Relaxed point defects in BaNb2O6 (C2221)

Each is one defect in a periodic cell, named by the atoms that it adds and removes. Nearby atoms may have rearranged, and its site needn't be the most stable one. Unless it was free, the lattice is the bulk crystal's, which may come from another functional.

One interstitial Nb atom (Ba12Nb25O72, charge +5), loosely relaxed in r2SCAN:
109
Lattice="0 0 10.3398 0 12.2795 0 -11.7317 6.1398 0" pbc="T T T"
O -1.442 12.36 0.036
O -2.48 6.119 0.056
O -5.356 6.18 0.052
O -6.311 12.312 0.068
O -7.752 4.692 0.315
O -11.726 10.84 0.307
Nb -6.048 10.532 0.62
Nb -1.669 10.588 0.624
Nb -9.812 10.57 0.744
O -3.911 10.814 0.749
Nb -5.748 4.336 0.779
Nb -1.823 4.351 0.787
Nb -9.549 16.698 0.758
O -1.719 2.461 1.133
O -10.033 8.63 1.122
O -6.129 14.738 1.119
O -9.533 14.76 1.126
O -3.896 4.158 1.208
O -2.425 8.689 1.199
O -7.83 10.279 1.212
O -11.683 16.428 1.204
O -5.344 8.733 1.324
O -6.198 5.116 2.58
O -1.625 5.116 2.585
O -9.46 5.169 2.588
Ba -3.913 6.627 2.582
Ba -11.675 7.045 2.594
Ba -7.794 7.719 2.554
Ba -0.028 7.716 2.613
Nb -3.913 9.865 2.584
O -5.549 11.098 2.608
O -2.275 11.096 2.561
O -10.095 11.311 2.576
Ba -7.877 13.181 2.574
Ba -3.913 13.762 2.584
O -2.476 8.73 3.848
O -1.694 2.458 4.046
O -3.926 4.156 3.957
O -10.021 8.621 4.038
O -5.397 8.687 3.969
O -7.87 10.286 3.962
O -6.104 14.741 4.034
O -9.522 14.771 4.043
O -11.724 16.419 3.954
Nb -2.073 4.335 4.385
Nb -5.995 4.353 4.376
Nb -10.001 10.558 4.406
O -3.914 10.81 4.42
Nb -9.738 16.711 4.423
Nb -1.771 10.531 4.548
Nb -6.155 10.59 4.543
O -7.826 4.701 4.857
O -0.07 4.69 4.851
O -5.342 6.117 5.112
O -2.468 6.177 5.114
O -1.513 12.313 5.098
O -6.384 12.359 5.135
O -10.256 6.163 5.168
O -9.34 12.251 5.184
O -7.723 7.628 5.439
O -0.056 7.647 5.47
O -3.888 13.725 5.536
Nb -5.65 7.836 5.856
Nb -9.523 7.862 5.913
Nb -1.773 1.77 6.008
Nb -1.832 7.741 6.005
Nb -9.633 14.026 5.961
Nb -5.654 14.016 5.974
O -5.619 3.664 6.3
O -2.221 3.675 6.306
O -9.537 9.787 6.294
O -6.123 9.801 6.315
O -1.725 9.772 6.318
O -10.047 15.965 6.29
O -11.712 8.089 6.38
O -3.895 8.14 6.401
O -7.836 14.251 6.386
Ba -3.91 5.212 7.75
O -9.412 7.128 7.746
O -6.136 7.064 7.714
Ba -3.914 10.726 7.75
Ba -7.901 11.426 7.747
O -2.241 13.181 7.746
Ba -7.844 4.584 7.751
O -1.687 7.067 7.79
Ba -11.713 10.722 7.753
O -5.581 13.182 7.76
O -10.144 13.267 7.758
Ba -11.649 17.568 7.755
O -11.72 8.108 9.118
O -3.928 8.14 9.103
O -7.842 14.228 9.123
O -5.602 3.675 9.199
O -2.205 3.665 9.205
O -9.509 9.825 9.215
O -6.096 9.774 9.19
O -1.701 9.803 9.191
O -10.019 15.927 9.211
Nb -2.168 1.737 9.532
Nb -5.992 7.741 9.496
Nb -9.923 7.886 9.543
Nb -6.049 14.047 9.498
Nb -2.173 7.836 9.646
Nb -10.031 14.001 9.589
O -7.768 7.648 10.033
O -3.935 13.725 9.967
O -0.1 7.629 10.066
O -10.215 6.112 10.323
O -9.299 12.301 10.333

One interstitial Nb atom (Ba12Nb25O72, charge +6, atomic moments summing to 0.8 μB), loosely relaxed in r2SCAN:
109
Lattice="0 0 10.3398 0 12.2795 0 -11.7317 6.1398 0" pbc="T T T"
O -9.31 12.291 -0.001
O -2.482 6.141 0.068
O -5.353 6.199 0.052
O -6.314 12.308 0.11
O -1.44 12.34 0.072
O -7.731 4.71 0.29
O -0.027 4.715 0.28
Nb -1.582 10.556 0.641
O -3.917 10.677 0.61
Nb -6.157 10.535 0.655
Nb -9.878 10.575 0.743
Nb -5.751 4.339 0.779
Nb -1.85 4.342 0.786
Nb -9.514 16.698 0.755
O -1.719 2.46 1.143
O -10.058 8.635 1.122
O -6.125 14.748 1.124
O -9.51 14.761 1.126
O -3.896 4.16 1.202
O -2.452 8.728 1.204
O -11.632 16.405 1.245
O -5.269 8.784 1.32
O -7.885 10.248 1.252
O -2.357 11.131 2.513
O -6.198 5.106 2.574
O -1.624 5.102 2.583
O -9.44 5.17 2.588
Ba -3.909 6.584 2.583
Ba -11.672 7.054 2.605
Ba -7.82 7.681 2.567
Ba -0.014 7.689 2.628
Nb -3.899 9.796 2.632
O -5.469 11.13 2.57
O -10.113 11.313 2.576
Ba -7.89 13.198 2.592
Ba -3.91 13.798 2.629
O -2.49 8.735 3.818
O -5.376 8.696 3.93
O -7.848 10.302 3.936
O -0.009 10.294 3.932
O -3.924 4.154 3.965
O -10.012 8.627 4.038
O -6.106 14.744 4.039
O -9.532 14.775 4.046
O -1.691 2.465 4.057
Nb -2.07 4.336 4.383
Nb -6.005 4.351 4.38
Nb -10.006 10.563 4.409
Nb -9.748 16.712 4.415
Nb -6.143 10.604 4.527
Nb -1.778 10.563 4.541
O -3.905 10.786 4.464
O -7.831 4.704 4.853
O -0.067 4.697 4.853
O -5.341 6.13 5.09
O -2.467 6.191 5.104
O -1.513 12.331 5.082
O -6.376 12.369 5.12
O -10.253 6.166 5.167
O -9.336 12.255 5.177
O -7.719 7.639 5.428
O -0.059 7.654 5.468
O -3.889 13.726 5.55
Nb -5.653 7.833 5.848
Nb -9.519 7.864 5.916
Nb -1.777 1.784 6.027
Nb -1.832 7.746 5.995
Nb -9.632 14.026 5.967
Nb -5.657 14.018 5.984
O -5.619 3.67 6.298
O -2.215 3.683 6.312
O -9.534 9.791 6.29
O -6.135 9.807 6.289
O -1.716 9.785 6.293
O -10.045 15.968 6.283
O -11.714 8.092 6.386
O -3.898 8.159 6.388
O -7.834 14.252 6.391
Ba -7.841 4.575 7.744
Ba -3.913 5.203 7.742
O -9.407 7.14 7.748
O -6.139 7.062 7.694
Ba -11.712 10.716 7.749
Ba -3.913 10.728 7.731
Ba -7.919 11.426 7.742
Ba -11.636 17.569 7.746
O -1.69 7.067 7.786
O -5.582 13.178 7.769
O -2.238 13.177 7.755
O -10.146 13.28 7.763
O -11.729 8.091 9.13
O -3.927 8.16 9.093
O -7.829 14.214 9.137
O -2.227 3.641 9.213
O -5.588 3.664 9.197
O -9.523 9.823 9.225
O -6.118 9.78 9.22
O -1.661 9.798 9.201
O -10.006 15.927 9.218
Nb -2.167 1.714 9.549
Nb -5.994 7.739 9.472
Nb -9.926 7.88 9.549
Nb -6.036 14.052 9.504
Nb -2.167 7.828 9.615
Nb -10.03 13.999 9.6
O -7.758 7.66 10.042
O -3.931 13.668 9.999
O -0.102 7.646 10.079
O -10.205 6.106 10.334

One interstitial Nb atom (Ba12Nb25O72, charge +4, atomic moments summing to 0.9 μB), loosely relaxed in r2SCAN:
109
Lattice="0 0 10.3398 0 12.2795 0 -11.7317 6.1398 0" pbc="T T T"
O -6.364 12.319 0.033
O -2.46 6.128 0.054
O -1.462 12.356 0.059
O -7.751 4.691 0.312
O -11.704 10.834 0.309
Nb -5.973 10.575 0.605
Nb -1.67 10.583 0.668
O -3.945 10.766 0.685
Nb -5.726 4.33 0.784
Nb -1.772 4.383 0.777
Nb -9.723 10.562 0.755
Nb -9.541 16.702 0.762
O -1.719 2.475 1.134
O -10.035 8.627 1.123
O -6.13 14.727 1.102
O -9.518 14.761 1.12
O -3.896 4.149 1.212
O -5.453 8.643 1.202
O -2.433 8.696 1.222
O -7.82 10.292 1.213
O -11.672 16.422 1.204
O -6.195 5.126 2.571
O -1.626 5.124 2.595
O -9.454 5.172 2.592
Ba -3.909 6.637 2.583
Ba -11.686 7.051 2.59
Ba -7.794 7.733 2.566
Ba -0.028 7.731 2.598
Nb -3.912 9.741 2.583
O -5.566 11.078 2.596
O -2.259 11.08 2.569
O -10.1 11.314 2.573
Ba -7.868 13.191 2.576
Ba -3.911 13.748 2.584
O -5.391 8.696 3.942
O -3.926 4.149 3.957
O -10.036 8.622 4.045
O -2.372 8.647 3.957
O -7.883 10.28 3.964
O -0.002 10.294 3.953
O -9.52 14.766 4.042
O -6.104 14.757 4.032
O -1.692 2.448 4.063
Nb -2.095 4.33 4.383
Nb -6.048 4.385 4.389
Nb -10.012 10.563 4.402
Nb -9.828 16.702 4.411
Nb -6.151 10.584 4.497
O -3.88 10.765 4.48
Nb -1.847 10.572 4.558
O -7.849 4.696 4.857
O -0.07 4.688 4.857
O -5.363 6.128 5.115
O -1.464 12.318 5.133
O -6.36 12.358 5.105
O -2.476 6.135 5.172
O -10.255 6.167 5.178
O -9.329 12.248 5.182
O -7.733 7.633 5.434
O -0.033 7.619 5.466
O -3.874 13.717 5.53
Nb -5.661 7.845 5.916
Nb -1.823 7.772 5.92
Nb -9.527 7.87 5.92
Nb -1.767 1.781 6.031
Nb -9.619 14.024 5.956
Nb -5.644 14.022 5.95
O -5.615 3.667 6.299
O -2.224 3.67 6.321
O -9.537 9.794 6.297
O -6.125 9.804 6.295
O -1.698 9.792 6.328
O -10.047 15.959 6.293
O -11.705 8.106 6.404
O -3.892 8.151 6.391
O -7.822 14.247 6.375
O -6.124 7.126 7.731
Ba -7.892 11.42 7.739
O -5.582 13.184 7.744
Ba -7.838 4.602 7.756
Ba -3.912 5.24 7.753
O -9.418 7.127 7.75
O -1.697 7.12 7.774
Ba -11.716 10.739 7.751
Ba -3.909 10.708 7.751
O -2.242 13.185 7.761
O -10.139 13.269 7.755
Ba -11.665 17.561 7.765
O -0.001 1.965 9.127
O -3.928 8.149 9.11
O -7.85 14.248 9.1
O -5.598 3.669 9.185
O -2.21 3.666 9.208
O -9.506 9.819 9.212
O -6.123 9.794 9.176
O -1.697 9.803 9.21
O -10.019 15.936 9.208
Nb -9.937 7.884 9.549
Nb -6.056 14.061 9.474
Nb -2.18 1.741 9.556
Nb -5.998 7.775 9.591
Nb -2.161 7.845 9.592
Nb -10.028 14.011 9.584
O -7.789 7.618 10.035
O -3.95 13.713 9.974
O -0.089 7.632 10.07
O -10.225 6.109 10.326
O -5.346 6.131 10.328
O -9.302 12.306 10.325

O in place of one Ba atom (Ba11Nb24O73, charge +2, atomic moments summing to 1.7 μB), loosely relaxed in r2SCAN:
108
Lattice="0 0 10.3398 0 12.2795 0 -11.7317 6.1398 0" pbc="T T T"
O -2.482 6.177 0.009
O -1.419 12.283 0.007
O -7.791 4.642 0.345
O -0.012 4.644 0.395
O -3.882 10.785 0.358
Nb -5.998 4.405 0.728
Nb -2.073 4.579 0.798
Nb -9.901 10.549 0.758
Nb -5.991 10.483 0.828
Nb -2.076 10.6 0.799
Nb -9.929 16.638 0.818
O -9.996 8.604 1.094
O -5.63 8.558 1.119
O -2.203 8.629 1.1
O -9.528 14.701 1.101
O -6.106 14.721 1.108
O -3.822 4.066 1.218
O -0.009 10.233 1.192
O -7.806 10.304 1.302
O -1.426 2.416 1.529
Ba -7.981 7.544 2.542
Ba -4.013 13.783 2.536
O -9.416 5.069 2.58
O -6.114 5.163 2.57
O -1.655 5.257 2.614
Ba -4.006 7.102 2.577
O -10.105 11.335 2.588
O -5.499 11.298 2.587
O -2.319 11.316 2.605
Ba -7.865 13.127 2.589
Ba -11.725 13.832 2.565
O -0.866 1.962 2.666
O -1.588 2.431 3.766
O -3.886 4.126 3.934
O -9.932 8.68 4.027
O -5.688 8.678 4.002
O -0.015 10.238 3.96
O -7.81 10.547 4.019
O -9.498 14.761 4.04
O -6.107 14.762 4.029
O -2.199 8.626 4.054
Nb -1.971 10.55 4.341
Nb -6.052 4.425 4.399
Nb -2.166 4.602 4.43
Nb -10.021 10.569 4.41
Nb -5.726 10.591 4.437
Nb -9.921 16.723 4.374
O -7.832 4.703 4.833
O -0.089 4.674 4.847
O -3.856 10.839 4.883
O -5.348 6.15 5.097
O -9.261 12.246 5.144
O -10.22 6.141 5.235
O -2.544 6.227 5.203
O -1.414 12.243 5.174
O -6.302 12.3 5.183
O -3.819 13.755 5.383
O -7.764 7.607 5.485
O -11.705 13.72 5.494
Nb -9.545 7.883 5.914
Nb -9.545 14.031 5.929
Nb -5.619 14.017 5.91
Nb -1.774 1.637 5.976
Nb -5.699 7.872 5.958
Nb -1.72 7.933 5.974
O -2.214 3.583 6.161
O -5.573 3.675 6.288
O -9.576 9.824 6.315
O -6.089 9.819 6.293
O -1.654 9.825 6.323
O -10.013 15.93 6.295
O -0.008 1.977 6.367
O -3.898 8.164 6.358
O -7.747 14.25 6.368
O -6.122 7.059 7.725
O -9.432 7.183 7.738
Ba -7.811 11.368 7.732
O -2.281 13.141 7.707
O -10.038 13.212 7.717
O -5.441 13.281 7.732
Ba -7.84 4.572 7.787
Ba -3.902 5.247 7.8
O -1.648 7.086 7.754
Ba -11.717 10.703 7.79
Ba -3.954 10.684 7.8
Ba -11.612 17.507 7.756
O -0.007 1.919 9.102
O -3.878 8.118 9.11
O -7.777 14.191 9.11
O -5.57 3.652 9.199
O -9.532 9.812 9.205
O -6.129 9.75 9.227
O -1.679 9.86 9.18
O -10.013 15.861 9.191
O -2.112 3.546 9.391
Nb -2.055 1.576 9.477
Nb -2.051 8 9.504
Nb -5.983 14.001 9.532
Nb -6.025 7.805 9.581
Nb -9.908 7.868 9.577
Nb -9.942 13.938 9.561
O -7.825 7.543 9.978
O -0.028 7.529 9.965
O -3.818 13.721 10.055
O -10.167 6.033 10.188
O -5.32 6.107 10.323
O -9.257 12.239 10.324
O -6.253 12.217 10.292

O in place of one Ba atom (Ba11Nb24O73, charge -2), loosely relaxed in r2SCAN:
108
Lattice="0 0 10.3398 0 12.2795 0 -11.7317 6.1398 0" pbc="T T T"
O -5.355 6.169 0.002
O -9.231 12.317 0.016
O -6.289 12.304 -0.001
O -7.826 4.702 0.339
O -3.868 10.841 0.277
O -11.731 10.867 0.364
Nb -2.037 10.583 0.669
Nb -2.069 4.363 0.808
Nb -6.021 4.474 0.752
Nb -5.949 10.549 0.818
Nb -9.916 10.618 0.755
Nb -9.941 16.722 0.835
O -1.724 2.476 1.108
O -5.582 8.626 1.138
O -2.167 8.55 1.058
O -9.966 8.687 1.118
O -9.524 14.779 1.132
O -6.127 14.802 1.128
O -3.906 4.203 1.228
O -0.026 10.283 1.211
O -7.771 10.358 1.215
O -2.158 11.833 2.506
O -9.431 5.147 2.588
O -6.183 5.228 2.591
O -1.66 5.248 2.576
Ba -3.895 7.052 2.588
Ba -7.911 7.704 2.587
O -2.737 10.475 2.627
O -10.046 11.389 2.593
O -5.518 11.369 2.59
Ba -7.813 13.187 2.581
Ba -11.721 13.852 2.582
Ba -3.879 13.961 2.583
O -7.797 10.346 3.939
O -1.731 2.532 4.043
O -3.926 4.214 3.95
O -5.586 8.668 4.045
O 0 10.271 3.96
O -6.138 14.776 4.04
O -2.181 8.536 4.093
O -9.983 8.634 4.067
O -9.504 14.789 4.055
Nb -5.74 4.415 4.367
Nb -1.775 4.447 4.41
Nb -9.623 10.526 4.361
Nb -1.764 10.537 4.428
Nb -5.678 10.617 4.432
Nb -9.632 16.764 4.435
O -7.818 4.711 4.849
O -11.701 10.863 4.808
O -3.898 10.873 4.921
O -2.484 6.128 5.191
O -5.407 6.171 5.174
O -9.267 12.295 5.187
O -6.368 12.315 5.17
O -10.239 6.114 5.307
O -1.503 12.231 5.348
O -7.794 7.619 5.493
O -11.693 13.701 5.512
O -3.898 13.776 5.471
Nb -1.775 1.788 5.921
Nb -1.771 7.8 5.911
Nb -9.603 7.876 5.92
Nb -5.688 14.004 5.918
Nb -5.723 7.924 5.975
Nb -9.614 14.042 5.968
O -5.604 3.683 6.3
O -2.174 3.73 6.307
O -9.497 9.842 6.312
O -1.659 9.777 6.296
O -6.119 9.851 6.312
O -10.043 15.953 6.318
O -3.908 8.134 6.394
O -11.705 8.153 6.377
O -7.801 14.292 6.401
Ba -3.891 5.251 7.747
O -1.636 7.037 7.75
O -2.306 13.395 7.72
Ba -7.837 4.598 7.768
O -6.176 7.114 7.753
O -9.428 7.21 7.78
Ba -11.721 10.734 7.758
Ba -3.875 10.736 7.764
Ba -7.811 11.422 7.77
O -10.045 13.233 7.757
O -5.535 13.259 7.756
Ba -11.71 17.593 7.759
O -3.912 8.128 9.092
O -11.721 8.154 9.131
O -7.793 14.273 9.121
O -5.599 3.711 9.208
O -2.188 3.69 9.206
O -6.104 9.818 9.215
O -1.679 9.798 9.183
O -9.519 9.877 9.2
O -10.03 15.936 9.208
Nb -2.103 7.846 9.536
Nb -5.976 14.058 9.543
Nb -2.099 1.708 9.596
Nb -9.924 7.939 9.59
Nb -6.017 7.865 9.587
Nb -9.928 14.009 9.591
O -7.813 7.624 10.024
O -11.727 13.711 9.972
O -3.914 13.754 10.02
O -1.443 12.229 10.097
O -10.194 6.11 10.229
O -2.458 6.109 10.283

O in place of one Ba atom (Ba11Nb24O73, charge -4), loosely relaxed in r2SCAN:
108
Lattice="0 0 10.3398 0 12.2795 0 -11.7317 6.1398 0" pbc="T T T"
O -9.274 12.301 0.023
O -0.017 4.701 0.172
O -7.752 4.684 0.384
O -3.944 10.863 0.36
Nb -9.979 10.622 0.746
Nb -2.097 10.599 0.723
Nb -5.929 4.453 0.784
Nb -6.013 10.568 0.79
Nb -9.912 16.685 0.855
Nb -1.928 4.349 1.029
O -1.867 2.271 1.07
O -10.024 8.647 1.117
O -5.638 8.626 1.129
O -2.27 8.672 1.094
O -9.473 14.793 1.1
O -6.123 14.759 1.132
O -3.847 4.085 1.215
O -7.827 10.301 1.196
O -11.723 16.562 1.18
O -0.692 3.753 2.532
Ba -0.056 1.032 2.622
O -6.109 5.232 2.595
O -9.446 5.276 2.584
O -2.045 5.623 2.573
Ba -3.908 7.239 2.636
Ba -7.831 7.761 2.594
O -10.021 11.299 2.569
O -5.611 11.383 2.572
O -2.233 11.373 2.566
Ba -7.961 13.21 2.593
Ba -3.972 13.768 2.593
O -3.88 4.179 4.013
O -7.844 10.36 3.975
O -6.146 14.807 4.04
O -11.674 16.563 3.979
O -1.893 2.385 4.102
Nb -1.669 4.425 4.145
O -10.017 8.646 4.053
O -5.663 8.704 4.057
O -2.287 8.705 4.089
O -9.43 14.862 4.088
Nb -5.678 4.436 4.383
Nb -9.683 10.587 4.383
Nb -1.745 10.572 4.377
Nb -5.734 10.654 4.435
Nb -9.592 16.778 4.425
O -7.785 4.794 4.831
O -3.938 10.922 4.804
O -11.687 10.877 4.911
O -5.382 6.219 5.149
O -2.339 6.162 5.119
O -9.291 12.357 5.146
O -6.421 12.353 5.147
O -10.259 6.21 5.184
O -1.504 12.334 5.173
O -7.816 7.666 5.528
O -3.97 13.781 5.6
O -11.68 13.821 5.661
Nb -1.81 7.826 5.86
Nb -9.645 7.893 5.948
Nb -5.784 14.04 5.944
Nb -1.862 1.833 6.008
Nb -5.755 7.945 5.987
Nb -9.681 14.096 5.965
O -5.617 3.724 6.317
O -2.163 3.735 6.259
O -9.514 9.853 6.321
O -6.117 9.889 6.326
O -1.686 9.861 6.291
O -10.004 16.044 6.324
O -11.726 8.153 6.4
O -3.93 8.163 6.37
O -7.829 14.336 6.425
Ba -0.03 4.652 7.719
O -6.177 7.105 7.742
O -1.745 7.118 7.736
O -2.308 13.19 7.715
Ba -7.827 4.614 7.811
Ba -3.861 5.278 7.774
O -9.45 7.12 7.76
Ba -3.864 10.711 7.76
Ba -7.84 11.446 7.783
Ba -0.045 11.418 7.786
O -9.999 13.24 7.762
O -5.636 13.224 7.756
O -11.727 8.102 9.13
O -3.934 8.1 9.129
O -7.832 14.3 9.127
O -2.201 3.631 9.212
O -5.589 3.686 9.195
O -9.503 9.844 9.201
O -6.116 9.815 9.196
O -1.709 9.801 9.197
O -10.035 15.968 9.214
Nb -9.913 7.92 9.542
Nb -6.014 14.065 9.539
Nb -2.185 1.734 9.552
Nb -2.091 7.829 9.609
Nb -5.984 7.86 9.594
Nb -9.945 14.024 9.611
O -0.022 7.619 9.857
O -4 13.681 9.928
O -7.802 7.611 9.989
O -1.475 12.239 10.19
O -10.15 6.149 10.3
O -5.332 6.139 10.315
O -2.355 6.081 10.317
O -6.397 12.287 10.314

O in place of one Ba atom (Ba11Nb24O73, charge +1, atomic moments summing to 0.9 μB), loosely relaxed in r2SCAN:
108
Lattice="0 0 10.3398 0 12.2795 0 -11.7317 6.1398 0" pbc="T T T"
O -2.518 6.188 0.002
O -9.275 12.269 0
O -1.435 12.302 0.014
O -7.806 4.657 0.336
O -3.896 10.81 0.332
O -0.043 4.662 0.369
Nb -6.02 4.423 0.738
Nb -9.934 10.572 0.749
Nb -2.102 4.582 0.764
Nb -6.007 10.497 0.803
Nb -2.1 10.612 0.799
Nb -9.95 16.675 0.837
O -10.01 8.634 1.106
O -5.63 8.579 1.128
O -2.215 8.644 1.103
O -9.532 14.732 1.121
O -6.114 14.74 1.113
O -3.836 4.059 1.217
O -0.026 10.244 1.189
O -7.827 10.321 1.198
O -1.395 2.421 1.536
Ba -4.005 13.74 2.543
O -9.43 5.119 2.577
O -6.124 5.176 2.577
O -1.676 5.272 2.582
Ba -3.972 7.108 2.586
Ba -7.953 7.641 2.583
O -10.092 11.331 2.582
O -5.569 11.305 2.571
O -2.329 11.316 2.593
Ba -7.852 13.151 2.582
Ba -11.706 13.844 2.602
O -0.852 2.003 2.674
O -1.644 2.437 3.751
O -3.877 4.142 3.943
O -7.842 10.312 3.945
O -5.632 8.609 4.039
O -6.101 14.729 4.024
O -11.718 16.388 3.96
O -10.036 8.589 4.072
O -2.201 8.612 4.06
O -9.503 14.755 4.057
Nb -9.664 10.489 4.349
Nb -1.784 10.535 4.296
Nb -5.735 4.37 4.352
Nb -1.888 4.633 4.448
Nb -5.71 10.562 4.425
Nb -9.619 16.732 4.422
O -7.784 4.671 4.81
O -0.05 4.677 4.803
O -3.903 10.803 4.821
O -5.363 6.118 5.176
O -2.5 6.211 5.195
O -9.342 12.255 5.183
O -6.348 12.275 5.166
O -1.47 12.271 5.158
O -10.241 6.073 5.304
O -3.857 13.736 5.407
O -7.797 7.569 5.498
O 0 7.607 5.53
Nb -9.597 7.838 5.91
Nb -5.675 13.965 5.914
Nb -1.822 1.645 5.975
Nb -5.732 7.88 5.962
Nb -1.765 7.954 5.977
Nb -9.595 14.014 5.968
O -2.244 3.593 6.137
O -5.577 3.634 6.288
O -9.538 9.795 6.307
O -6.137 9.804 6.299
O -1.674 9.849 6.313
O -9.998 15.923 6.316
O -0.045 1.973 6.384
O -3.911 8.137 6.386
O -7.773 14.222 6.381
Ba -11.688 10.702 7.726
Ba -3.967 10.674 7.743
O -2.309 13.133 7.708
O -5.47 13.254 7.746
Ba -11.612 17.504 7.737
Ba -7.814 4.571 7.756
Ba -3.915 5.256 7.754
O -6.147 7.06 7.75
O -1.659 7.095 7.766
O -9.459 7.174 7.768
Ba -7.827 11.374 7.758
O -10.064 13.216 7.753
O -0.028 1.939 9.113
O -3.89 8.133 9.12
O -7.786 14.217 9.117
O -5.575 3.669 9.199
O -9.56 9.827 9.192
O -6.132 9.754 9.206
O -1.691 9.869 9.17
O -10.018 15.885 9.199
O -2.133 3.56 9.36
Nb -2.062 1.582 9.464
Nb -2.061 8.012 9.502
Nb -5.987 14.025 9.53
Nb -6.037 7.811 9.588
Nb -9.917 7.886 9.584
Nb -9.955 13.97 9.588
O -7.839 7.568 10.001
O -0.041 7.556 9.993
O -3.823 13.75 10.064
O -10.203 6.058 10.205
O -5.331 6.12 10.338
O -6.256 12.25 10.299

O in place of one Ba atom (Ba11Nb24O73, charge -1, atomic moments summing to 0.8 μB), loosely relaxed in r2SCAN:
108
Lattice="0 0 10.3398 0 12.2795 0 -11.7317 6.1398 0" pbc="T T T"
O -5.356 6.168 0.006
O -9.247 12.334 0.03
O -7.837 4.707 0.347
O -3.839 10.86 0.31
O -0.012 4.733 0.356
Nb -1.991 10.565 0.498
Nb -2.056 4.334 0.822
Nb -6.03 4.475 0.753
Nb -5.957 10.55 0.817
Nb -9.927 10.632 0.758
Nb -9.94 16.74 0.84
O -2.181 8.574 1.042
O -1.72 2.455 1.107
O -5.58 8.628 1.136
O -9.977 8.698 1.117
O -9.55 14.796 1.136
O -6.13 14.802 1.132
O -3.898 4.177 1.225
O -0.048 10.321 1.212
O -7.773 10.365 1.217
O -1.98 11.914 2.486
O -9.451 5.165 2.592
O -6.176 5.222 2.59
O -1.66 5.234 2.571
Ba -3.909 7.043 2.588
Ba -7.916 7.697 2.583
Ba -0.002 7.754 2.59
O -2.521 10.687 2.616
O -10.055 11.386 2.597
O -5.499 11.36 2.586
Ba -7.832 13.197 2.578
Ba -3.901 13.972 2.576
O -3.933 4.18 3.943
O -7.787 10.348 3.94
O -1.725 2.503 4.047
O -5.59 8.658 4.043
O -0.019 10.281 3.998
O -6.141 14.768 4.034
O -9.978 8.636 4.07
O -2.204 8.554 4.115
O -9.525 14.791 4.056
Nb -5.753 4.41 4.37
Nb -1.773 4.419 4.383
Nb -9.621 10.53 4.359
Nb -5.689 10.601 4.417
Nb -9.649 16.764 4.439
Nb -1.757 10.492 4.629
O -7.825 4.704 4.836
O -11.71 10.842 4.803
O -3.866 10.842 4.86
O -2.506 6.092 5.171
O -5.401 6.163 5.175
O -9.28 12.292 5.186
O -6.353 12.3 5.173
O -10.24 6.114 5.323
O -1.503 12.212 5.418
O -7.787 7.621 5.497
O -11.712 13.672 5.514
O -3.898 13.766 5.461
Nb -1.788 1.811 5.941
Nb -1.791 7.714 5.91
Nb -9.596 7.881 5.922
Nb -5.689 13.997 5.913
Nb -5.724 7.917 5.978
Nb -9.619 14.043 5.973
O -5.612 3.675 6.298
O -2.183 3.727 6.302
O -9.499 9.845 6.311
O -6.098 9.853 6.306
O -10.045 15.95 6.324
O -3.901 8.119 6.387
O -11.714 8.159 6.381
O -1.629 9.718 6.392
O -7.804 14.275 6.392
Ba -3.919 5.233 7.749
Ba -3.92 10.748 7.749
O -2.34 13.397 7.72
Ba -7.846 4.602 7.763
O -1.657 6.994 7.753
O -6.173 7.118 7.755
O -9.425 7.223 7.783
Ba -11.714 10.734 7.752
Ba -7.814 11.427 7.766
O -10.054 13.243 7.761
O -5.537 13.265 7.756
Ba -11.663 17.635 7.753
O -3.906 8.122 9.096
O -11.723 8.176 9.121
O -1.675 9.775 9.109
O -7.804 14.274 9.126
O -5.611 3.715 9.21
O -2.192 3.687 9.2
O -6.088 9.827 9.217
O -9.519 9.892 9.205
O -10.042 15.945 9.211
Nb -5.988 14.061 9.541
Nb -2.115 1.731 9.574
Nb -2.116 7.781 9.55
Nb -6.017 7.869 9.593
Nb -9.927 7.959 9.589
Nb -9.942 14.02 9.591
O -7.814 7.639 10.022
O -0.015 7.579 9.975
O -1.408 12.231 10.026
O -3.914 13.758 10.025
O -10.193 6.118 10.224
O -2.482 6.082 10.29
O -6.287 12.305 10.336
